Relaxed point defects in RbBa2Bi5 (Cmc21)

Each is one defect in a periodic cell, named by the atoms that it adds and removes. Nearby atoms may have rearranged, and its site needn't be the most stable one. Unless it was free, the lattice is the bulk crystal's, which may come from another functional.

One interstitial H atom (Ba12Bi30HRb6, charge +1), loosely relaxed in r2SCAN+rVV10:
49
Lattice="0 -11.3548 0 0 0 -12.5398 13.4204 -5.6774 0" pbc="T T T"
Bi 8.884 -11.721 -10.585
Bi 0.03 -0.375 -10.649
Bi 4.473 -5.956 -10.51
Ba 0.015 -4.507 -10.054
Ba 8.932 -4.498 -9.996
Ba 4.499 -10.199 -9.943
Bi 11.361 -13.184 -9.791
Bi 2.015 -7.506 -9.806
Bi 6.442 -13.203 -9.711
Bi 6.884 -7.51 -9.687
Bi 10.993 -7.458 -9.703
Bi 2.444 -1.859 -9.712
Ba 13.414 -15.249 -7.76
Ba 8.964 -9.562 -7.651
Ba 4.478 -3.88 -7.558
Bi 1.564 -6.2 -7.08
Bi 2.911 -11.858 -6.994
Bi 6.039 -11.871 -6.98
Bi 11.873 -11.876 -7.045
Bi 7.393 -6.161 -6.962
Bi 10.507 -6.18 -6.934
Rb 8.987 -14.083 -6.463
Rb 4.477 -8.449 -6.376
Rb 0.014 -2.759 -6.435
Bi 0.233 -10.975 -4.378
Bi 8.946 -11.094 -4.314
Bi 4.537 -5.459 -4.228
Ba 0.094 -6.875 -3.842
Ba 4.48 -12.607 -3.732
Ba 8.826 -7.063 -3.733
Bi 11.412 -9.586 -3.521
Bi 2.085 -3.919 -3.467
Bi 6.996 -3.907 -3.51
Bi 11.023 -15.411 -3.439
Bi 6.496 -9.659 -3.343
Bi 2.549 -9.508 -3.319
H 11.54 -13.757 -2.534
Ba 0.051 -1.841 -1.458
Ba 8.963 -13.215 -1.332
Ba 4.555 -7.554 -1.195
Bi 11.874 -10.91 -0.815
Bi 1.549 -5.261 -0.762
Bi 7.425 -5.214 -0.781
Bi 2.926 -10.957 -0.663
Bi 10.533 -5.376 -0.715
Bi 6.05 -11.015 -0.637
Rb 0.003 -8.664 -0.177
Rb 4.459 -3.034 -0.151
Rb 8.942 -8.699 -0.089

One interstitial H atom (Ba12Bi30HRb6, charge -1), loosely relaxed in r2SCAN+rVV10:
49
Lattice="0 -11.3548 0 0 0 -12.5398 13.4204 -5.6774 0" pbc="T T T"
Bi 8.928 -11.735 -10.605
Bi 4.326 -6.08 -10.557
Bi 13.287 -5.9 -10.386
Ba 4.494 -10.177 -9.982
Ba 0.043 -4.548 -10.025
Ba 9.013 -4.569 -9.947
Bi 6.489 -13.215 -9.733
Bi 1.901 -7.622 -9.702
Bi 10.957 -7.612 -9.656
Bi 6.836 -7.462 -9.686
Bi 2.356 -1.765 -9.689
Bi 11.355 -13.194 -9.618
Ba 8.888 -9.565 -7.652
Ba 4.487 -3.856 -7.642
Ba 13.305 -15.176 -7.327
Bi 6.049 -11.873 -6.99
Bi 11.872 -11.586 -7.049
Bi 1.567 -6.179 -7.017
Bi 2.932 -11.808 -6.949
Bi 10.488 -6.26 -6.939
Bi 7.374 -6.142 -6.929
Rb 0.071 -2.715 -6.462
Rb 9.038 -14.076 -6.419
Rb 4.511 -8.403 -6.378
H 11.788 -14.244 -5.317
Bi 9.052 -11.024 -4.285
Bi 4.429 -5.329 -4.289
Bi 0.099 -11.291 -4.124
Ba 13.332 -12.508 -3.808
Ba 4.484 -12.569 -3.719
Ba 8.947 -6.85 -3.666
Bi 11.125 -15.255 -3.568
Bi 2.445 -9.546 -3.482
Bi 6.922 -3.869 -3.503
Bi 6.565 -9.6 -3.383
Bi 11.465 -9.467 -3.434
Bi 2 -3.828 -3.362
Ba 9.013 -13.281 -1.392
Ba 4.508 -7.517 -1.349
Ba 13.393 -7.526 -1.097
Bi 11.829 -10.894 -0.754
Bi 6.038 -10.966 -0.685
Bi 2.909 -10.85 -0.747
Bi 1.538 -5.288 -0.717
Bi 7.326 -5.194 -0.733
Bi 10.382 -5.317 -0.619
Rb 13.316 -14.375 -0.182
Rb 8.908 -8.646 -0.076
Rb 4.417 -2.996 -0.092

One interstitial H atom (Ba12Bi30HRb6, atomic moments summing to 0.6 μB), relaxed in r2SCAN+rVV10:
49
Lattice="0 -11.3548 0 0 0 -12.5398 13.4204 -5.6774 0" pbc="T T T"
Bi 8.941 -11.737 -10.6
Bi 4.32 -6.071 -10.542
Bi 13.292 -5.889 -10.365
Ba 0.061 -4.534 -10.077
Ba 4.496 -10.196 -10.007
Ba 8.985 -4.581 -9.988
Bi 6.513 -13.215 -9.696
Bi 11.38 -13.217 -9.652
Bi 1.903 -7.638 -9.679
Bi 6.84 -7.465 -9.706
Bi 2.357 -1.778 -9.714
Bi 10.969 -7.618 -9.615
Ba 8.85 -9.569 -7.641
Ba 4.475 -3.833 -7.622
Ba 13.325 -15.182 -7.287
Bi 11.869 -11.613 -7.093
Bi 2.927 -11.831 -6.968
Bi 6.029 -11.842 -6.981
Bi 1.531 -6.168 -7.029
Bi 7.374 -6.163 -6.945
Bi 10.463 -6.216 -6.94
Rb 9.012 -14.058 -6.396
Rb 4.49 -8.395 -6.379
Rb 0.052 -2.709 -6.442
H 11.788 -14.227 -5.323
Bi 9.059 -11.005 -4.279
Bi 4.424 -5.33 -4.279
Bi 0.103 -11.291 -4.098
Ba 13.341 -12.516 -3.782
Ba 4.484 -12.569 -3.713
Ba 8.944 -6.846 -3.657
Bi 11.121 -15.26 -3.574
Bi 2.453 -9.542 -3.482
Bi 6.922 -3.879 -3.495
Bi 6.555 -9.603 -3.405
Bi 11.474 -9.457 -3.416
Bi 1.994 -3.822 -3.367
Ba 9.009 -13.282 -1.393
Ba 4.51 -7.521 -1.346
Ba 13.396 -7.522 -1.069
Bi 2.922 -10.85 -0.752
Bi 11.84 -10.906 -0.753
Bi 6.045 -10.957 -0.702
Bi 1.544 -5.284 -0.724
Bi 7.333 -5.203 -0.734
Bi 10.39 -5.313 -0.629
Rb 13.334 -14.391 -0.208
Rb 8.923 -8.658 -0.082
Rb 4.436 -2.997 -0.097
